Relaxed surfaces of NCa2Na2 (R-3m)

Miller indices refer to the conventional cell with roughly a = 3.6 Å, c = 36.5 Å. A slab's termination, or an adsorbate's site, needn't be the most stable one. Unless it was free, the lattice is the bulk crystal's, which may come from another functional.

A (0001) slab (2 Ca, 1 N and 2 Na atoms), relaxed in r2SCAN with the first 2 atoms held:
5
Lattice="3.6101 0 0 -1.8051 3.1265 0 0 0 24.2888" pbc="T T F"
Ca 0 2.084 9.994
Na 0 0 13.527
Ca 0 0 7.506
N 1.805 1.042 8.694
Na 1.805 1.042 16.598

A (0001) slab (2 Ca, 1 N and 2 Na atoms), relaxed in r2SCAN:
5
Lattice="3.6101 0 0 -1.8051 3.1265 0 0 0 24.5704" pbc="T T F"
Na 0 0 7.652
Ca 1.805 1.042 11.043
N 0 2.084 12.285
Ca 0 0 13.527
Na 1.805 1.042 16.919
